Relaxed structures from a DFT study of these cases:
- N on O's site with added H near the interface of amorphous Al2O3 on amorphous InGaZnO4
- N on O's site near the interface of amorphous Al2O3 on amorphous InGaZnO4

They can include metastable forms and reference structures, such as a clean host or a free molecule. Learned potentials proposed many of the starting structures, and made any amorphous part.

A periodic cell (Al52Ga20In20NO157Zn20, charge +3), relaxed in r2SCAN:
270
Lattice="11 0 0 0 11 0 0 0 25.6374" pbc="T T T"
O 7.61 9.445 0.116
O 0.477 10.051 0.213
In 2.63 3.92 0.408
Zn 3.499 0.581 0.71
O 5.856 7.173 0.706
In 9.527 9.405 0.823
Zn 6.629 10.855 0.865
In 3.758 7.579 1.044
O 5.782 3.144 1.099
Ga 5.708 5.258 1.063
O 3.86 5.413 1.223
O 1.585 7.862 1.158
In 0.348 6.253 1.264
Zn 10.889 3.082 1.455
O 0.029 1.162 1.581
O 9.048 3.826 1.574
O 3.427 9.844 1.582
O 2.975 2.236 1.656
Zn 1.552 9.708 1.894
O 9.206 6.77 2.127
O 0.909 4.5 2.251
O 8.745 10.65 2.419
O 5.697 0.28 2.457
N 9.575 7.951 2.528
Ga 5.84 2.136 2.575
O 6.35 5.444 2.878
Ga 10.329 0.34 3.067
O 4.324 7.7 3.106
Zn 8.237 5.503 3.33
Ga 2.84 2.1 3.471
Zn 8.959 2.878 3.451
O 0.409 9.823 3.489
In 4.261 9.888 3.545
O 7.344 2.003 3.581
O 0.896 6.784 3.599
O 4.629 2.687 3.894
Ga 1.275 4.909 4.034
O 2.855 0.385 4.063
Zn 4.939 4.709 4.062
Ga 10.704 8.133 4.121
In 7.376 10.916 4.147
Zn 2.801 7.16 4.185
O 9.433 4.441 4.428
In 6.016 7.325 4.38
O 10.132 1.499 4.462
O 1.649 3.055 4.455
O 6.028 9.382 4.51
O 3.143 5.26 4.554
O 7.916 6.779 5.035
O 2.883 8.846 5.095
Zn 1.615 10.305 5.07
O 8.787 10.054 5.463
Ga 5.564 2.432 5.615
O 6.178 4.179 5.56
Zn 0.035 3.034 5.693
O 6.52 0.927 5.871
O 0.81 4.997 5.909
O 10.655 8.172 5.902
In 8.319 4.838 6.148
O 4.999 6.814 6.157
In 2.703 4.09 6.424
In 9.707 0.607 6.484
O 3.987 2.325 6.603
In 8.634 8.229 6.666
O 0.785 10.802 6.741
O 9.515 2.724 6.944
Zn 0.246 6.547 6.875
In 3.798 8.295 6.939
Zn 2.569 0.972 7.192
O 1.344 2.61 7.228
O 4.068 10.405 7.29
Zn 5.603 5.433 7.441
O 9.366 6.275 7.455
O 1.71 7.698 7.632
In 6.276 10.828 7.623
O 6.968 8.813 7.777
O 7.322 4.446 7.922
Ga 0.745 9.305 7.883
O 3.95 4.512 8.032
O 8.366 0.422 8.115
O 5.99 1.866 8.603
In 8.008 2.545 8.566
Ga 4.334 2.725 8.588
O 10.045 9.037 8.606
In 0.195 3.087 8.912
O 4.126 8.335 9.048
O 3.244 1.183 9.123
Zn 8.464 5.516 9.129
Ga 3.808 10.229 9.207
O 5.863 6.15 9.311
O 1.882 9.779 9.337
O 10.879 1.104 9.482
Zn 2.22 7.631 9.613
O 9.377 3.797 9.683
In 6.248 8.184 9.674
O 5.64 10.394 9.77
In 9.293 10.914 9.972
Zn 1.558 0.506 10.142
O 1.681 3.904 10.067
Ga 9.954 7.903 10.147
O 8.271 7.098 10.249
O 4.507 3.421 10.395
Ga 4.657 5.288 10.38
O 0.453 6.912 10.353
Zn 6.045 1.233 10.54
O 7.999 1.492 10.577
O 3.164 6.411 10.789
Ga 2.868 2.988 11.236
O 9.751 9.383 11.291
In 1.203 5.355 11.622
O 2.131 1.389 11.702
In 9.123 2.8 11.778
O 3.361 9.362 11.814
O 5.415 5.921 12.046
Zn 7.506 6.304 12.001
Ga 4.207 7.52 11.982
O 5.877 8.486 11.954
O 5.168 1.224 12.227
O 10.88 3.718 12.271
O 8.108 4.554 12.403
Zn 4.958 10.329 12.425
O 2.836 4.232 12.565
O 10.103 1.062 12.752
Ga 0.921 1.227 13.063
Ga 9.791 8.951 13.094
O 8.294 7.764 13.214
Ga 2.275 9.111 13.318
O 0.537 8.267 13.387
Zn 4.35 4.903 13.459
O 3.247 7.35 13.509
O 0.605 5.604 13.648
Ga 5.918 2.03 13.663
O 7.78 2.181 13.712
Ga 6.687 8.45 13.771
O 1.508 10.727 13.922
O 5.875 3.837 14.008
Al 0.051 3.999 14.084
Al 7.743 4.064 14.07
O 6.234 10.201 14.055
O 0.986 2.512 14.322
Al 0.658 6.992 14.637
O 9.489 9.946 14.587
In 9.298 1.077 14.791
O 9.422 3.779 14.847
O 7.472 5.581 15.047
O 3.133 9.242 15.092
O 5.752 7.615 15.229
O 4.137 5.703 15.345
Al 3.656 7.517 15.323
O 5.322 1.462 15.359
O 10.215 7.235 15.591
O 1.982 6.788 15.741
Al 1.952 10.423 15.658
Al 6.179 10.938 15.661
O 3.074 3.406 15.822
Al 5.835 5.703 15.843
Al 8.662 6.489 16.049
Al 9.84 8.972 16.037
Al 1.417 2.516 16.074
O 0.658 4.264 16.066
Al 2.448 5.054 16.067
O 7.821 0.321 16.215
O 2.251 0.989 16.302
Al 4.603 2.769 16.401
O 8.207 8.245 16.367
O 0.472 9.648 16.383
O 10.544 1.873 16.481
Al 9.831 3.578 16.678
O 5.76 4.104 16.779
O 5.553 9.762 16.806
Al 6.535 8.227 16.934
O 8.093 2.806 17.24
O 8.959 5.152 17.201
O 3.981 7.669 17.276
O 6.672 6.389 17.383
Al 7.308 4.325 17.616
O 2.731 10.145 17.7
Al 7.911 1.151 17.773
O 2.504 5.216 17.836
Al 4.205 9.313 17.84
O 4.298 1.915 17.906
Al 2.638 1.035 18.13
O 1.549 2.569 18.054
Al 0.988 9.559 18.095
Al 2.76 6.872 18.31
O 10.332 3.515 18.527
Al 10.899 1.782 18.63
O 1.385 7.916 18.581
O 10.213 9.076 18.604
O 6.507 0.529 18.675
Al 1.196 4.282 18.663
O 6.786 8.502 18.721
O 0.881 0.197 18.838
O 9.331 0.812 18.765
O 0.169 5.699 19.105
Al 7.249 6.793 19.137
O 7.503 4.698 19.343
Al 9.475 5.015 19.296
Al 10.719 7.429 19.324
Al 5.104 1.484 19.436
O 8.978 6.804 19.364
O 4.594 9.34 19.629
Al 9.508 10.303 19.66
Al 6.423 9.962 19.789
O 3.376 0.845 19.881
O 3.556 6.717 19.887
O 2.03 4.175 20.296
O 5.961 2.793 20.42
O 6.023 6.385 20.362
O 0.478 1.921 20.458
O 8.028 10.154 20.534
Al 0.996 0.205 20.718
Al 6.173 4.621 20.745
Al 4.898 7.752 20.697
O 5.603 0.319 20.919
O 2.078 9.746 20.857
Al 3.037 5.452 20.993
Al 3.77 10.419 20.951
O 9.714 4.708 21.079
O 0.106 7.501 21.059
O 10.466 10.384 21.096
Al 1.403 2.985 21.445
O 6.244 8.746 21.478
O 4.455 4.583 21.648
Al 6.548 1.654 21.708
Al 0.155 5.76 21.795
Al 1.709 8.153 21.759
O 3.682 8.243 21.972
O 1.931 6.301 22.055
Al 7.681 9.49 22.122
O 8.239 2.133 22.218
Al 8.774 3.877 22.308
O 7.184 4.715 22.289
O 2.799 2.396 22.417
O 1.032 0.456 22.563
O 0.632 4.028 22.583
O 3.89 10.866 22.787
Al 4.21 3.327 22.865
Al 10.686 10.199 22.852
O 9.16 9.018 23.001
O 5.629 2.256 23.121
O 7.117 10.978 23.113
Al 2.521 0.861 23.287
O 10.323 6.02 23.346
O 0.847 8.851 23.294
Al 4.228 7.888 23.586
Al 8.405 1.16 23.741
Al 6.706 5.716 23.671
O 5.188 6.471 23.658
Al 5.387 10.753 23.725
Al 9.512 7.454 23.822
O 9.271 3.807 24.059
O 9.952 0.406 24.184
Al 0.039 4.296 24.191
O 7.782 7.076 24.161
O 5.447 9.066 24.24
O 4.117 3.421 24.633
O 2.941 8.059 24.746
O 2.167 0.793 24.969
Al 5.666 2.478 25.02
Al 1.194 8.478 25.019
O 7.535 1.921 25.111
Al 6.66 8.099 25.116
O 0.418 2.764 25.212
O 6.781 4.69 25.151
O 5.217 0.691 25.258
O 1.125 5.227 25.27
Al 0.415 0.922 25.394
O 10.406 7.735 25.359
Ga 8.237 3.594 25.603

A periodic cell (Al52Ga20In20NO157Zn20, charge +3), relaxed in r2SCAN:
270
Lattice="11 0 0 0 11 0 0 0 25.6374" pbc="T T T"
O 7.559 9.367 0.168
O 0.472 10.049 0.203
In 2.531 3.829 0.395
O 5.787 7.082 0.642
Zn 3.465 0.584 0.695
In 9.513 9.422 0.762
Zn 6.469 10.729 0.836
Ga 5.596 5.183 1.026
In 3.716 7.524 1.023
O 5.766 3.133 1.123
O 1.554 7.833 1.141
O 3.76 5.356 1.208
O 9.093 4.31 1.255
In 0.346 6.193 1.263
Zn 10.652 3.083 1.504
O 10.814 1.167 1.551
O 3.432 9.832 1.557
O 2.913 2.193 1.682
Zn 1.556 9.677 1.877
O 0.829 4.418 2.264
O 8.624 7.055 2.341
O 5.724 0.248 2.487
N 9.467 7.921 2.526
O 8.798 10.381 2.546
Ga 5.944 2.104 2.59
O 6.296 5.373 2.832
Zn 8.156 4.854 2.895
Ga 10.303 0.307 3.088
O 4.323 7.658 3.075
O 7.596 1.902 3.347
Ga 2.859 2.064 3.497
O 0.845 6.739 3.55
O 0.423 9.775 3.458
In 4.241 9.847 3.536
O 4.677 2.624 3.877
Ga 1.248 4.852 4.02
O 2.859 0.347 4.073
Zn 4.904 4.668 4.05
Ga 10.678 8.103 4.113
In 7.358 10.821 4.129
Zn 2.795 7.127 4.17
In 6.062 7.269 4.316
O 9.266 4.398 4.362
O 1.693 3.024 4.521
O 3.112 5.239 4.535
O 5.984 9.335 4.526
O 10.314 1.312 4.595
Zn 8.693 2.568 4.694
Zn 1.598 10.253 5.047
O 2.888 8.805 5.083
O 7.908 6.975 5.172
O 6.196 4.134 5.49
O 8.731 10.05 5.539
Ga 5.503 2.428 5.652
O 6.57 0.975 5.807
Zn 0.109 2.979 5.81
O 0.765 4.981 5.882
O 10.718 8.224 5.895
In 8.277 5.105 6.057
O 5.018 6.776 6.115
In 2.683 4.116 6.443
In 9.828 0.458 6.57
O 3.928 2.32 6.601
O 9.305 2.609 6.621
In 8.675 8.274 6.738
O 0.897 10.782 6.782
Zn 0.298 6.576 6.854
In 3.893 8.313 6.9
Zn 2.548 0.988 7.232
O 4.148 10.423 7.263
O 1.302 2.664 7.354
Zn 5.622 5.482 7.479
O 9.442 6.333 7.471
O 1.789 7.678 7.625
In 6.342 10.86 7.604
O 7.376 4.523 7.841
O 7.008 8.861 7.846
Ga 0.839 9.275 7.916
O 3.984 4.517 8.001
O 8.438 0.44 8.152
In 8.046 2.588 8.444
O 6.029 1.911 8.514
Ga 4.353 2.753 8.594
O 10.124 9.057 8.608
O 4.202 8.353 9.018
O 3.283 1.205 9.129
Zn 8.517 5.542 9.098
In 0.344 3.104 9.192
Ga 3.881 10.249 9.17
O 5.926 6.162 9.343
O 1.972 9.777 9.349
O 10.962 1.085 9.519
O 9.419 3.783 9.561
Zn 2.323 7.618 9.597
In 6.29 8.211 9.713
O 5.67 10.464 9.78
In 9.327 10.968 10.041
O 1.915 3.962 10.096
Zn 1.639 0.457 10.216
Ga 10.032 7.915 10.151
O 8.353 7.105 10.25
O 4.636 3.427 10.401
O 0.544 6.936 10.363
Zn 6.064 1.308 10.52
O 8.009 1.548 10.546
Ga 4.768 5.302 10.466
O 3.26 6.439 10.809
Ga 3.02 2.98 11.311
O 9.812 9.399 11.298
In 1.361 5.404 11.644
O 2.168 1.424 11.736
In 9.104 2.832 11.763
O 5.907 8.548 11.94
O 3.379 9.39 11.852
Zn 7.574 6.325 12.006
Ga 4.255 7.562 12.018
O 10.934 3.728 12.072
O 5.491 5.982 12.097
O 5.179 1.285 12.222
O 8.132 4.564 12.401
Zn 4.975 10.383 12.414
O 2.936 4.248 12.594
O 10.126 1.121 12.755
Ga 0.946 1.282 13.1
Ga 9.822 8.946 13.1
O 8.311 7.789 13.205
Ga 2.28 9.126 13.339
O 0.558 8.248 13.403
Zn 4.405 4.958 13.514
O 3.265 7.353 13.521
Ga 5.937 2.061 13.681
O 7.805 2.205 13.733
O 0.646 5.571 13.66
Al 10.982 3.983 13.842
Ga 6.707 8.478 13.773
O 1.489 10.75 13.932
O 5.904 3.854 14.036
O 6.242 10.231 14.045
Al 7.759 4.096 14.07
O 0.991 2.63 14.32
O 9.503 9.946 14.581
Al 0.664 6.964 14.653
In 9.297 1.066 14.797
O 9.482 3.865 14.813
O 7.478 5.606 15.046
O 3.117 9.253 15.1
O 5.76 7.648 15.22
Al 3.664 7.534 15.339
O 5.325 1.475 15.362
O 4.16 5.727 15.38
O 10.216 7.231 15.592
Al 1.94 10.44 15.674
Al 6.176 10.951 15.659
O 3.072 3.418 15.832
O 1.991 6.781 15.752
Al 5.855 5.714 15.866
Al 9.842 8.973 16.04
Al 1.395 2.542 16.093
Al 2.493 5.07 16.113
Al 8.661 6.492 16.066
O 7.822 0.293 16.218
O 2.233 1.013 16.294
O 10.535 1.882 16.411
Al 4.599 2.776 16.409
O 0.704 4.271 16.409
O 8.212 8.255 16.366
O 0.465 9.658 16.393
Al 9.86 3.585 16.671
O 5.759 4.11 16.797
O 5.544 9.783 16.804
Al 6.535 8.252 16.931
O 8.09 2.778 17.19
O 8.934 5.134 17.199
O 3.986 7.699 17.281
O 6.67 6.422 17.379
Al 7.314 4.278 17.618
O 2.718 10.166 17.691
Al 7.913 1.137 17.769
Al 4.199 9.341 17.843
O 4.285 1.908 17.902
O 2.616 5.235 17.873
Al 2.623 1.038 18.138
O 1.531 2.529 18.11
Al 0.979 9.566 18.107
Al 2.78 6.898 18.329
O 10.272 3.475 18.548
Al 1.152 4.321 18.476
O 1.398 7.935 18.589
O 10.201 9.064 18.597
O 6.503 0.532 18.681
Al 10.893 1.788 18.713
O 6.79 8.523 18.718
O 9.327 0.799 18.767
O 0.855 0.183 18.877
O 0.12 5.724 18.918
Al 7.237 6.808 19.126
O 7.49 4.674 19.334
Al 9.473 5.019 19.256
Al 10.711 7.415 19.292
Al 5.082 1.466 19.431
O 8.956 6.803 19.372
O 4.592 9.345 19.628
Al 9.496 10.286 19.661
Al 6.416 9.97 19.791
O 3.376 0.821 19.883
O 3.541 6.755 19.921
O 1.924 4.252 20.25
O 6.002 6.382 20.333
O 5.926 2.787 20.396
O 0.435 1.9 20.514
O 8.017 10.155 20.543
Al 6.139 4.612 20.695
Al 4.895 7.757 20.706
Al 0.961 0.187 20.753
O 5.596 0.308 20.934
O 2.043 9.744 20.863
O 9.758 4.716 21.043
Al 3.004 5.455 20.973
O 0.121 7.451 21.023
Al 3.745 10.388 20.972
O 10.435 10.353 21.116
Al 1.383 3.029 21.397
O 6.244 8.731 21.492
O 4.42 4.567 21.625
Al 6.519 1.667 21.686
Al 1.69 8.146 21.744
Al 0.186 5.754 21.806
O 3.678 8.332 21.957
O 1.961 6.323 22.089
Al 7.666 9.496 22.13
O 8.216 2.121 22.167
Al 8.758 3.867 22.201
O 7.171 4.71 22.217
O 2.761 2.387 22.372
O 0.998 0.411 22.601
O 0.669 4.047 22.594
Al 4.168 3.312 22.85
O 3.86 10.889 22.811
Al 10.655 10.171 22.871
O 9.123 8.995 23.036
O 5.604 2.258 23.106
O 7.112 10.977 23.136
Al 2.482 0.881 23.292
O 0.799 8.807 23.296
O 10.341 6.025 23.351
Al 6.643 5.703 23.581
O 5.168 6.53 23.567
Al 4.2 7.941 23.567
Al 8.385 1.188 23.721
Al 5.373 10.783 23.718
Al 9.482 7.422 23.833
O 9.269 3.804 23.927
O 9.908 0.395 24.199
Al 0.018 4.316 24.176
O 7.757 7.001 24.165
O 5.431 9.09 24.26
O 4.056 3.383 24.626
O 2.921 8.07 24.739
O 2.118 0.864 24.98
Al 5.671 2.532 25.006
O 6.607 4.592 25.009
Al 1.171 8.45 25.012
O 7.544 1.992 25.079
Al 6.62 8.039 25.092
O 5.21 0.716 25.261
O 0.335 2.794 25.252
O 1.124 5.227 25.256
Al 0.353 0.95 25.397
Ga 8.209 3.708 25.425
O 10.357 7.699 25.395

A periodic cell (Al52Ga20In20NO157Zn20, charge +4, net moment 1 μB), relaxed in r2SCAN:
270
Lattice="11 0 0 0 11 0 0 0 25.6374" pbc="T T T"
O 7.534 9.369 0.162
O 0.476 10.053 0.192
In 2.486 3.843 0.415
O 5.75 7.054 0.636
Zn 3.457 0.583 0.702
In 9.494 9.475 0.728
Zn 6.456 10.747 0.82
Ga 5.567 5.161 1.034
In 3.671 7.498 1.045
O 5.745 3.115 1.123
O 1.506 7.825 1.141
O 3.733 5.343 1.226
O 9.086 4.278 1.255
In 0.264 6.204 1.341
Zn 10.656 3.074 1.529
O 3.446 9.81 1.539
O 10.845 1.162 1.553
O 2.907 2.192 1.68
Zn 1.571 9.679 1.854
O 0.826 4.412 2.288
O 5.732 0.237 2.482
O 8.459 7.119 2.496
N 9.617 7.519 2.514
O 8.833 10.366 2.498
Ga 5.949 2.092 2.592
O 6.287 5.335 2.826
Zn 8.123 4.774 2.884
Ga 10.317 0.284 3.077
O 4.354 7.646 3.074
O 7.611 1.894 3.33
O 0.446 9.745 3.447
Ga 2.87 2.052 3.494
In 4.258 9.829 3.524
O 1.026 6.717 3.601
O 4.689 2.594 3.888
O 2.861 0.325 4.034
Ga 1.31 4.829 4.035
Zn 4.942 4.635 4.075
Ga 10.855 8.053 4.085
In 7.381 10.802 4.099
O 9.262 4.385 4.344
Zn 2.911 7.086 4.258
In 6.087 7.265 4.305
O 1.706 2.997 4.531
O 6.003 9.329 4.521
O 10.326 1.288 4.583
O 3.165 5.183 4.581
Zn 8.716 2.549 4.682
O 2.921 8.811 5.095
Zn 1.631 10.258 5.053
O 7.887 6.931 5.205
O 6.218 4.106 5.513
O 8.737 10.039 5.524
Ga 5.518 2.401 5.66
O 6.596 0.957 5.796
Zn 0.133 2.971 5.817
O 0.79 4.962 5.896
O 10.703 8.176 5.851
In 8.308 5.072 6.064
O 5.011 6.773 6.104
In 2.707 4.103 6.474
In 9.835 0.443 6.551
O 3.95 2.308 6.624
O 9.328 2.606 6.613
In 8.68 8.255 6.707
O 0.907 10.77 6.78
Zn 0.312 6.564 6.855
In 3.919 8.321 6.913
Zn 2.565 0.979 7.254
O 4.165 10.426 7.282
O 1.323 2.646 7.367
Zn 5.644 5.472 7.456
O 9.46 6.325 7.476
O 1.793 7.686 7.623
In 6.364 10.85 7.592
O 7.022 8.853 7.834
O 7.392 4.513 7.852
Ga 0.856 9.284 7.934
O 4.014 4.511 8.029
O 8.458 0.438 8.142
In 8.066 2.581 8.44
O 6.051 1.894 8.522
Ga 4.383 2.74 8.604
O 10.136 9.06 8.604
O 4.21 8.348 9.033
Zn 8.531 5.54 9.096
O 3.305 1.2 9.154
In 0.356 3.098 9.188
Ga 3.901 10.248 9.189
O 5.942 6.167 9.33
O 1.988 9.778 9.363
O 10.982 1.086 9.547
O 9.433 3.777 9.568
Zn 2.331 7.615 9.591
In 6.312 8.211 9.705
O 5.697 10.444 9.789
In 9.343 10.959 10.023
O 1.914 3.971 10.105
Ga 10.039 7.917 10.144
Zn 1.66 0.455 10.236
O 8.361 7.104 10.252
O 4.647 3.43 10.412
Ga 4.768 5.305 10.427
O 0.554 6.944 10.366
Zn 6.091 1.288 10.516
O 8.03 1.538 10.545
O 3.262 6.433 10.807
Ga 3.029 2.989 11.302
O 9.813 9.397 11.295
In 1.355 5.416 11.643
O 2.179 1.442 11.749
In 9.111 2.838 11.75
O 3.393 9.397 11.845
O 5.917 8.531 11.948
Zn 7.579 6.332 11.998
Ga 4.257 7.565 12.008
O 10.925 3.759 12.08
O 5.489 5.97 12.083
O 5.197 1.28 12.212
O 8.138 4.572 12.405
Zn 4.996 10.38 12.408
O 2.935 4.252 12.604
O 10.133 1.147 12.768
Ga 0.951 1.304 13.102
Ga 9.826 8.949 13.094
O 8.321 7.781 13.217
Ga 2.286 9.141 13.326
O 0.566 8.261 13.402
Zn 4.416 4.973 13.495
O 3.269 7.363 13.517
Ga 5.946 2.066 13.664
O 7.812 2.223 13.74
O 0.672 5.583 13.676
Al 10.976 4.008 13.846
Ga 6.717 8.48 13.774
O 1.49 10.764 13.92
O 5.904 3.863 14.027
O 6.255 10.233 14.044
Al 7.762 4.105 14.073
O 0.988 2.656 14.324
O 9.497 9.952 14.574
Al 0.679 6.985 14.655
In 9.299 1.07 14.791
O 9.483 3.9 14.824
O 7.474 5.611 15.055
O 3.118 9.269 15.093
O 5.761 7.655 15.225
O 5.327 1.486 15.345
Al 3.67 7.551 15.33
O 4.157 5.738 15.37
O 10.23 7.246 15.597
Al 1.938 10.456 15.655
Al 6.18 10.964 15.653
O 3.064 3.433 15.831
O 1.997 6.803 15.769
Al 5.849 5.736 15.865
Al 8.675 6.501 16.045
Al 9.839 8.988 16.035
Al 1.39 2.558 16.094
Al 2.499 5.086 16.111
O 7.824 0.315 16.216
O 2.227 1.027 16.286
O 10.529 1.901 16.411
Al 4.603 2.793 16.384
O 0.7 4.29 16.436
O 8.213 8.256 16.364
O 0.463 9.68 16.381
Al 9.849 3.602 16.673
O 5.754 4.127 16.785
O 5.55 9.798 16.802
Al 6.536 8.262 16.93
O 8.088 2.812 17.198
O 8.942 5.167 17.213
O 3.988 7.721 17.274
O 6.658 6.428 17.39
Al 7.304 4.318 17.61
O 2.717 10.185 17.695
Al 7.912 1.164 17.763
Al 4.201 9.363 17.838
O 4.291 1.926 17.876
O 2.607 5.25 17.878
Al 2.632 1.06 18.121
O 1.525 2.533 18.11
Al 0.977 9.593 18.089
Al 2.769 6.923 18.299
Al 1.142 4.32 18.456
O 10.272 3.495 18.554
O 1.375 7.95 18.57
O 10.181 9.083 18.57
O 6.503 0.553 18.674
Al 10.887 1.798 18.715
O 6.788 8.538 18.719
O 9.319 0.819 18.77
O 0.843 0.19 18.883
O 0.113 5.736 18.955
Al 7.223 6.823 19.132
Al 10.69 7.441 19.233
O 7.486 4.707 19.334
Al 9.446 5.019 19.268
Al 5.09 1.504 19.404
O 8.956 6.823 19.398
O 4.582 9.368 19.63
Al 9.485 10.301 19.654
Al 6.409 9.99 19.782
O 3.376 0.874 19.859
O 3.52 6.78 19.899
O 1.881 4.25 20.241
O 5.981 6.401 20.336
O 5.924 2.815 20.383
O 0.411 1.903 20.523
O 8.008 10.167 20.543
Al 6.121 4.633 20.698
Al 4.869 7.776 20.712
Al 0.951 0.191 20.753
O 5.582 0.338 20.919
Al 2.987 5.453 20.91
O 2.075 9.779 20.866
Al 3.765 10.471 20.941
O 0.142 7.456 20.99
O 9.734 4.705 21.052
O 10.447 10.306 21.102
Al 1.358 3.031 21.41
O 6.21 8.756 21.492
O 4.377 4.572 21.6
Al 6.489 1.696 21.69
Al 0.132 5.714 21.82
Al 1.736 8.207 21.769
O 1.886 6.336 21.998
O 3.644 8.27 21.987
Al 7.64 9.504 22.126
O 8.192 2.115 22.178
Al 8.726 3.859 22.217
O 7.151 4.716 22.217
O 2.741 2.389 22.368
O 0.975 0.416 22.602
O 0.663 4.067 22.615
O 3.854 10.89 22.79
Al 4.133 3.337 22.857
Al 10.639 10.169 22.872
O 9.104 8.991 23.008
O 5.582 2.301 23.101
O 7.079 10.966 23.141
Al 2.471 0.878 23.287
O 10.306 6.058 23.338
O 0.797 8.808 23.282
Al 6.616 5.688 23.599
O 5.122 6.47 23.555
Al 4.181 7.893 23.594
Al 8.355 1.166 23.727
Al 5.346 10.747 23.726
Al 9.426 7.434 23.842
O 9.252 3.816 23.934
O 9.883 0.374 24.206
Al 10.995 4.312 24.207
O 7.714 7.001 24.172
O 5.398 9.058 24.267
O 4.016 3.396 24.632
O 2.882 8.017 24.739
O 2.12 0.856 24.974
Al 5.638 2.538 25.002
O 6.59 4.568 25.013
Al 1.138 8.427 25.017
O 7.523 1.973 25.081
Al 6.593 8.035 25.121
O 5.186 0.713 25.242
O 0.337 2.791 25.252
O 1.045 5.255 25.303
Al 0.364 0.948 25.403
Ga 8.19 3.682 25.435
O 10.296 7.762 25.38
